Relaxed structures from a DFT study of Ag on Fe's site in Fe (Im-3m)

They can include metastable forms and reference structures, such as a clean host or a free molecule. Learned potentials proposed many of the starting structures, and made any amorphous part.

The perfect supercell (Fe128, net moment 284.9 μB), relaxed in RPBE:
128
Lattice="0 11.4422 0 11.4422 0 0 0 0 -11.4422" pbc="T T T"
Fe 1.43 1.43 -10.012
Fe 4.291 1.43 -10.012
Fe 7.151 1.43 -10.012
Fe 10.012 1.43 -10.012
Fe 1.43 4.291 -10.012
Fe 4.291 4.291 -10.012
Fe 7.151 4.291 -10.012
Fe 10.012 4.291 -10.012
Fe 1.43 7.151 -10.012
Fe 4.291 7.151 -10.012
Fe 7.151 7.151 -10.012
Fe 10.012 7.151 -10.012
Fe 1.43 10.012 -10.012
Fe 4.291 10.012 -10.012
Fe 7.151 10.012 -10.012
Fe 10.012 10.012 -10.012
Fe 0 0 -8.582
Fe 2.861 0 -8.582
Fe 5.721 0 -8.582
Fe 8.582 0 -8.582
Fe 0 2.861 -8.582
Fe 2.861 2.861 -8.582
Fe 5.721 2.861 -8.582
Fe 8.582 2.861 -8.582
Fe 0 5.721 -8.582
Fe 2.861 5.721 -8.582
Fe 5.721 5.721 -8.582
Fe 8.582 5.721 -8.582
Fe 0 8.582 -8.582
Fe 2.861 8.582 -8.582
Fe 5.721 8.582 -8.582
Fe 8.582 8.582 -8.582
Fe 1.43 1.43 -7.151
Fe 4.291 1.43 -7.151
Fe 7.151 1.43 -7.151
Fe 10.012 1.43 -7.151
Fe 1.43 4.291 -7.151
Fe 4.291 4.291 -7.151
Fe 7.151 4.291 -7.151
Fe 10.012 4.291 -7.151
Fe 1.43 7.151 -7.151
Fe 4.291 7.151 -7.151
Fe 7.151 7.151 -7.151
Fe 10.012 7.151 -7.151
Fe 1.43 10.012 -7.151
Fe 4.291 10.012 -7.151
Fe 7.151 10.012 -7.151
Fe 10.012 10.012 -7.151
Fe 0 0 -5.721
Fe 2.861 0 -5.721
Fe 5.721 0 -5.721
Fe 8.582 0 -5.721
Fe 0 2.861 -5.721
Fe 2.861 2.861 -5.721
Fe 5.721 2.861 -5.721
Fe 8.582 2.861 -5.721
Fe 0 5.721 -5.721
Fe 2.861 5.721 -5.721
Fe 5.721 5.721 -5.721
Fe 8.582 5.721 -5.721
Fe 0 8.582 -5.721
Fe 2.861 8.582 -5.721
Fe 5.721 8.582 -5.721
Fe 8.582 8.582 -5.721
Fe 1.43 1.43 -4.291
Fe 4.291 1.43 -4.291
Fe 7.151 1.43 -4.291
Fe 10.012 1.43 -4.291
Fe 1.43 4.291 -4.291
Fe 4.291 4.291 -4.291
Fe 7.151 4.291 -4.291
Fe 10.012 4.291 -4.291
Fe 1.43 7.151 -4.291
Fe 4.291 7.151 -4.291
Fe 7.151 7.151 -4.291
Fe 10.012 7.151 -4.291
Fe 1.43 10.012 -4.291
Fe 4.291 10.012 -4.291
Fe 7.151 10.012 -4.291
Fe 10.012 10.012 -4.291
Fe 0 0 -2.861
Fe 2.861 0 -2.861
Fe 5.721 0 -2.861
Fe 8.582 0 -2.861
Fe 0 2.861 -2.861
Fe 2.861 2.861 -2.861
Fe 5.721 2.861 -2.861
Fe 8.582 2.861 -2.861
Fe 0 5.721 -2.861
Fe 2.861 5.721 -2.861
Fe 5.721 5.721 -2.861
Fe 8.582 5.721 -2.861
Fe 0 8.582 -2.861
Fe 2.861 8.582 -2.861
Fe 5.721 8.582 -2.861
Fe 8.582 8.582 -2.861
Fe 1.43 1.43 -1.43
Fe 4.291 1.43 -1.43
Fe 7.151 1.43 -1.43
Fe 10.012 1.43 -1.43
Fe 1.43 4.291 -1.43
Fe 4.291 4.291 -1.43
Fe 7.151 4.291 -1.43
Fe 10.012 4.291 -1.43
Fe 1.43 7.151 -1.43
Fe 4.291 7.151 -1.43
Fe 7.151 7.151 -1.43
Fe 10.012 7.151 -1.43
Fe 1.43 10.012 -1.43
Fe 4.291 10.012 -1.43
Fe 7.151 10.012 -1.43
Fe 10.012 10.012 -1.43
Fe 0 0 0
Fe 2.861 0 0
Fe 5.721 0 0
Fe 8.582 0 0
Fe 0 2.861 0
Fe 2.861 2.861 0
Fe 5.721 2.861 0
Fe 8.582 2.861 0
Fe 0 5.721 0
Fe 2.861 5.721 0
Fe 5.721 5.721 0
Fe 8.582 5.721 0
Fe 0 8.582 0
Fe 2.861 8.582 0
Fe 5.721 8.582 0
Fe 8.582 8.582 0

A periodic cell (AgFe127, net moment 285.9 μB), relaxed in RPBE:
128
Lattice="0 11.4422 0 11.4422 0 0 0 0 -11.4422" pbc="T T T"
Fe 1.49 1.49 -10.072
Fe 9.952 1.49 -10.072
Fe 1.49 9.952 -10.072
Fe 9.952 9.952 -10.072
Fe 4.297 1.434 -10.016
Fe 7.145 1.434 -10.016
Fe 1.434 4.297 -10.016
Fe 4.299 4.299 -10.017
Fe 7.144 4.299 -10.017
Fe 10.008 4.297 -10.016
Fe 1.434 7.145 -10.016
Fe 4.299 7.144 -10.017
Fe 7.144 7.144 -10.017
Fe 10.008 7.145 -10.016
Fe 4.297 10.008 -10.016
Fe 7.145 10.008 -10.016
Ag 0 0 -8.582
Fe 2.874 0 -8.582
Fe 5.721 0 -8.582
Fe 8.568 0 -8.582
Fe 0 2.874 -8.582
Fe 2.876 2.876 -8.582
Fe 5.721 2.868 -8.582
Fe 8.566 2.876 -8.582
Fe 0 5.721 -8.582
Fe 2.868 5.721 -8.582
Fe 5.721 5.721 -8.582
Fe 8.574 5.721 -8.582
Fe 0 8.568 -8.582
Fe 2.876 8.566 -8.582
Fe 5.721 8.574 -8.582
Fe 8.566 8.566 -8.582
Fe 4.297 1.434 -7.147
Fe 7.145 1.434 -7.147
Fe 1.49 1.49 -7.091
Fe 9.952 1.49 -7.091
Fe 1.434 4.297 -7.147
Fe 4.299 4.299 -7.147
Fe 7.144 4.299 -7.147
Fe 10.008 4.297 -7.147
Fe 1.434 7.145 -7.147
Fe 4.299 7.144 -7.147
Fe 7.144 7.144 -7.147
Fe 10.008 7.145 -7.147
Fe 1.49 9.952 -7.091
Fe 4.297 10.008 -7.147
Fe 7.145 10.008 -7.147
Fe 9.952 9.952 -7.091
Fe 0 0 -5.707
Fe 2.876 0 -5.706
Fe 5.721 0 -5.714
Fe 8.566 0 -5.706
Fe 0 2.876 -5.706
Fe 2.885 2.885 -5.696
Fe 5.721 2.87 -5.712
Fe 8.557 2.885 -5.696
Fe 0 5.721 -5.714
Fe 2.87 5.721 -5.712
Fe 5.721 5.721 -5.718
Fe 8.572 5.721 -5.712
Fe 0 8.566 -5.706
Fe 2.885 8.557 -5.696
Fe 5.721 8.572 -5.712
Fe 8.557 8.557 -5.696
Fe 1.434 1.434 -4.285
Fe 4.299 1.435 -4.283
Fe 7.144 1.435 -4.283
Fe 10.008 1.434 -4.285
Fe 1.435 4.299 -4.283
Fe 4.3 4.3 -4.282
Fe 7.143 4.3 -4.282
Fe 10.007 4.299 -4.283
Fe 1.435 7.144 -4.283
Fe 4.3 7.143 -4.282
Fe 7.143 7.143 -4.282
Fe 10.007 7.144 -4.283
Fe 1.434 10.008 -4.285
Fe 4.299 10.007 -4.283
Fe 7.144 10.007 -4.283
Fe 10.008 10.008 -4.285
Fe 0 0 -2.861
Fe 2.868 0 -2.861
Fe 5.721 0 -2.861
Fe 8.574 0 -2.861
Fe 0 2.868 -2.861
Fe 2.87 2.87 -2.861
Fe 5.721 2.863 -2.861
Fe 8.572 2.87 -2.861
Fe 0 5.721 -2.861
Fe 2.863 5.721 -2.861
Fe 5.721 5.721 -2.861
Fe 8.579 5.721 -2.861
Fe 0 8.574 -2.861
Fe 2.87 8.572 -2.861
Fe 5.721 8.579 -2.861
Fe 8.572 8.572 -2.861
Fe 1.434 1.434 -1.436
Fe 4.299 1.435 -1.438
Fe 7.144 1.435 -1.438
Fe 10.008 1.434 -1.436
Fe 1.435 4.299 -1.438
Fe 4.3 4.3 -1.439
Fe 7.143 4.3 -1.439
Fe 10.007 4.299 -1.438
Fe 1.435 7.144 -1.438
Fe 4.3 7.143 -1.439
Fe 7.143 7.143 -1.439
Fe 10.007 7.144 -1.438
Fe 1.434 10.008 -1.436
Fe 4.299 10.007 -1.438
Fe 7.144 10.007 -1.438
Fe 10.008 10.008 -1.436
Fe 0 0 -0.014
Fe 2.876 0 -0.015
Fe 5.721 0 -0.007
Fe 8.566 0 -0.015
Fe 0 2.876 -0.015
Fe 2.885 2.885 -0.025
Fe 5.721 2.87 -0.009
Fe 8.557 2.885 -0.025
Fe 0 5.721 -0.007
Fe 2.87 5.721 -0.009
Fe 5.721 5.721 -0.003
Fe 8.572 5.721 -0.009
Fe 0 8.566 -0.015
Fe 2.885 8.557 -0.025
Fe 5.721 8.572 -0.009
Fe 8.557 8.557 -0.025

The perfect supercell (Fe128, net moment 268.1 μB), relaxed in PBEsol:
128
Lattice="0 11.1466 0 11.1466 0 0 0 0 -11.1466" pbc="T T T"
Fe 1.393 1.393 -9.753
Fe 4.18 1.393 -9.753
Fe 6.967 1.393 -9.753
Fe 9.753 1.393 -9.753
Fe 1.393 4.18 -9.753
Fe 4.18 4.18 -9.753
Fe 6.967 4.18 -9.753
Fe 9.753 4.18 -9.753
Fe 1.393 6.967 -9.753
Fe 4.18 6.967 -9.753
Fe 6.967 6.967 -9.753
Fe 9.753 6.967 -9.753
Fe 1.393 9.753 -9.753
Fe 4.18 9.753 -9.753
Fe 6.967 9.753 -9.753
Fe 9.753 9.753 -9.753
Fe 0 0 -8.36
Fe 2.787 0 -8.36
Fe 5.573 0 -8.36
Fe 8.36 0 -8.36
Fe 0 2.787 -8.36
Fe 2.787 2.787 -8.36
Fe 5.573 2.787 -8.36
Fe 8.36 2.787 -8.36
Fe 0 5.573 -8.36
Fe 2.787 5.573 -8.36
Fe 5.573 5.573 -8.36
Fe 8.36 5.573 -8.36
Fe 0 8.36 -8.36
Fe 2.787 8.36 -8.36
Fe 5.573 8.36 -8.36
Fe 8.36 8.36 -8.36
Fe 1.393 1.393 -6.967
Fe 4.18 1.393 -6.967
Fe 6.967 1.393 -6.967
Fe 9.753 1.393 -6.967
Fe 1.393 4.18 -6.967
Fe 4.18 4.18 -6.967
Fe 6.967 4.18 -6.967
Fe 9.753 4.18 -6.967
Fe 1.393 6.967 -6.967
Fe 4.18 6.967 -6.967
Fe 6.967 6.967 -6.967
Fe 9.753 6.967 -6.967
Fe 1.393 9.753 -6.967
Fe 4.18 9.753 -6.967
Fe 6.967 9.753 -6.967
Fe 9.753 9.753 -6.967
Fe 0 0 -5.573
Fe 2.787 0 -5.573
Fe 5.573 0 -5.573
Fe 8.36 0 -5.573
Fe 0 2.787 -5.573
Fe 2.787 2.787 -5.573
Fe 5.573 2.787 -5.573
Fe 8.36 2.787 -5.573
Fe 0 5.573 -5.573
Fe 2.787 5.573 -5.573
Fe 5.573 5.573 -5.573
Fe 8.36 5.573 -5.573
Fe 0 8.36 -5.573
Fe 2.787 8.36 -5.573
Fe 5.573 8.36 -5.573
Fe 8.36 8.36 -5.573
Fe 1.393 1.393 -4.18
Fe 4.18 1.393 -4.18
Fe 6.967 1.393 -4.18
Fe 9.753 1.393 -4.18
Fe 1.393 4.18 -4.18
Fe 4.18 4.18 -4.18
Fe 6.967 4.18 -4.18
Fe 9.753 4.18 -4.18
Fe 1.393 6.967 -4.18
Fe 4.18 6.967 -4.18
Fe 6.967 6.967 -4.18
Fe 9.753 6.967 -4.18
Fe 1.393 9.753 -4.18
Fe 4.18 9.753 -4.18
Fe 6.967 9.753 -4.18
Fe 9.753 9.753 -4.18
Fe 0 0 -2.787
Fe 2.787 0 -2.787
Fe 5.573 0 -2.787
Fe 8.36 0 -2.787
Fe 0 2.787 -2.787
Fe 2.787 2.787 -2.787
Fe 5.573 2.787 -2.787
Fe 8.36 2.787 -2.787
Fe 0 5.573 -2.787
Fe 2.787 5.573 -2.787
Fe 5.573 5.573 -2.787
Fe 8.36 5.573 -2.787
Fe 0 8.36 -2.787
Fe 2.787 8.36 -2.787
Fe 5.573 8.36 -2.787
Fe 8.36 8.36 -2.787
Fe 1.393 1.393 -1.393
Fe 4.18 1.393 -1.393
Fe 6.967 1.393 -1.393
Fe 9.753 1.393 -1.393
Fe 1.393 4.18 -1.393
Fe 4.18 4.18 -1.393
Fe 6.967 4.18 -1.393
Fe 9.753 4.18 -1.393
Fe 1.393 6.967 -1.393
Fe 4.18 6.967 -1.393
Fe 6.967 6.967 -1.393
Fe 9.753 6.967 -1.393
Fe 1.393 9.753 -1.393
Fe 4.18 9.753 -1.393
Fe 6.967 9.753 -1.393
Fe 9.753 9.753 -1.393
Fe 0 0 0
Fe 2.787 0 0
Fe 5.573 0 0
Fe 8.36 0 0
Fe 0 2.787 0
Fe 2.787 2.787 0
Fe 5.573 2.787 0
Fe 8.36 2.787 0
Fe 0 5.573 0
Fe 2.787 5.573 0
Fe 5.573 5.573 0
Fe 8.36 5.573 0
Fe 0 8.36 0
Fe 2.787 8.36 0
Fe 5.573 8.36 0
Fe 8.36 8.36 0

A periodic cell (AgFe127, net moment 265.5 μB), relaxed in PBEsol:
128
Lattice="0 11.1466 0 11.1466 0 0 0 0 -11.1466" pbc="T T T"
Fe 0 0 -11.145
Fe 1.448 1.448 -9.808
Fe 4.187 1.396 -9.756
Fe 6.96 1.396 -9.756
Fe 9.699 1.448 -9.808
Fe 1.396 4.187 -9.756
Fe 4.184 4.184 -9.755
Fe 6.962 4.184 -9.755
Fe 9.751 4.187 -9.756
Fe 1.396 6.96 -9.756
Fe 4.184 6.962 -9.755
Fe 6.962 6.962 -9.755
Fe 9.751 6.96 -9.756
Fe 1.448 9.699 -9.808
Fe 9.699 9.699 -9.808
Fe 4.187 9.751 -9.756
Fe 6.96 9.751 -9.756
Ag 0 0 -8.36
Fe 2.785 0 -8.36
Fe 5.573 0 -8.36
Fe 8.361 0 -8.36
Fe 0 2.785 -8.36
Fe 2.797 2.797 -8.36
Fe 5.573 2.789 -8.36
Fe 8.349 2.797 -8.36
Fe 0 5.573 -8.36
Fe 2.789 5.573 -8.36
Fe 5.573 5.573 -8.36
Fe 8.357 5.573 -8.36
Fe 2.797 8.349 -8.36
Fe 8.349 8.349 -8.36
Fe 0 8.361 -8.36
Fe 5.573 8.357 -8.36
Fe 4.187 1.396 -6.964
Fe 6.96 1.396 -6.964
Fe 1.396 4.187 -6.964
Fe 4.184 4.184 -6.965
Fe 6.962 4.184 -6.965
Fe 9.751 4.187 -6.964
Fe 1.396 6.96 -6.964
Fe 4.184 6.962 -6.965
Fe 6.962 6.962 -6.965
Fe 9.751 6.96 -6.964
Fe 4.187 9.751 -6.964
Fe 6.96 9.751 -6.964
Fe 1.448 1.448 -6.912
Fe 9.699 1.448 -6.912
Fe 1.448 9.699 -6.912
Fe 9.699 9.699 -6.912
Fe 0 0 -5.575
Fe 2.797 0 -5.563
Fe 5.573 0 -5.571
Fe 8.349 0 -5.563
Fe 0 2.797 -5.563
Fe 2.804 2.804 -5.556
Fe 5.573 2.791 -5.569
Fe 8.342 2.804 -5.556
Fe 0 5.573 -5.571
Fe 2.791 5.573 -5.569
Fe 5.573 5.573 -5.571
Fe 8.356 5.573 -5.569
Fe 0 8.349 -5.563
Fe 2.804 8.342 -5.556
Fe 8.342 8.342 -5.556
Fe 5.573 8.356 -5.569
Fe 1.396 1.396 -4.173
Fe 4.184 1.395 -4.176
Fe 6.962 1.395 -4.176
Fe 9.751 1.396 -4.173
Fe 1.395 4.184 -4.176
Fe 4.184 4.184 -4.176
Fe 6.963 4.184 -4.176
Fe 9.752 4.184 -4.176
Fe 1.395 6.962 -4.176
Fe 4.184 6.963 -4.176
Fe 6.963 6.963 -4.176
Fe 9.752 6.962 -4.176
Fe 1.396 9.751 -4.173
Fe 4.184 9.752 -4.176
Fe 6.962 9.752 -4.176
Fe 9.751 9.751 -4.173
Fe 0 0 -2.787
Fe 2.789 0 -2.787
Fe 5.573 0 -2.787
Fe 8.357 0 -2.787
Fe 0 2.789 -2.787
Fe 2.791 2.791 -2.787
Fe 5.573 2.788 -2.787
Fe 8.356 2.791 -2.787
Fe 0 5.573 -2.787
Fe 2.788 5.573 -2.787
Fe 5.573 5.573 -2.787
Fe 8.358 5.573 -2.787
Fe 0 8.357 -2.787
Fe 2.791 8.356 -2.787
Fe 5.573 8.358 -2.787
Fe 8.356 8.356 -2.787
Fe 1.396 1.396 -1.4
Fe 4.184 1.395 -1.397
Fe 6.962 1.395 -1.397
Fe 9.751 1.396 -1.4
Fe 1.395 4.184 -1.397
Fe 4.184 4.184 -1.397
Fe 6.963 4.184 -1.397
Fe 9.752 4.184 -1.397
Fe 1.395 6.962 -1.397
Fe 4.184 6.963 -1.397
Fe 6.963 6.963 -1.397
Fe 9.752 6.962 -1.397
Fe 1.396 9.751 -1.4
Fe 4.184 9.752 -1.397
Fe 6.962 9.752 -1.397
Fe 9.751 9.751 -1.4
Fe 2.797 0 -0.01
Fe 5.573 0 -0.002
Fe 8.349 0 -0.01
Fe 0 2.797 -0.01
Fe 2.804 2.804 -0.018
Fe 5.573 2.791 -0.004
Fe 8.342 2.804 -0.018
Fe 0 5.573 -0.002
Fe 2.791 5.573 -0.004
Fe 5.573 5.573 -0.002
Fe 8.356 5.573 -0.004
Fe 0 8.349 -0.01
Fe 2.804 8.342 -0.018
Fe 8.342 8.342 -0.018
Fe 5.573 8.356 -0.004
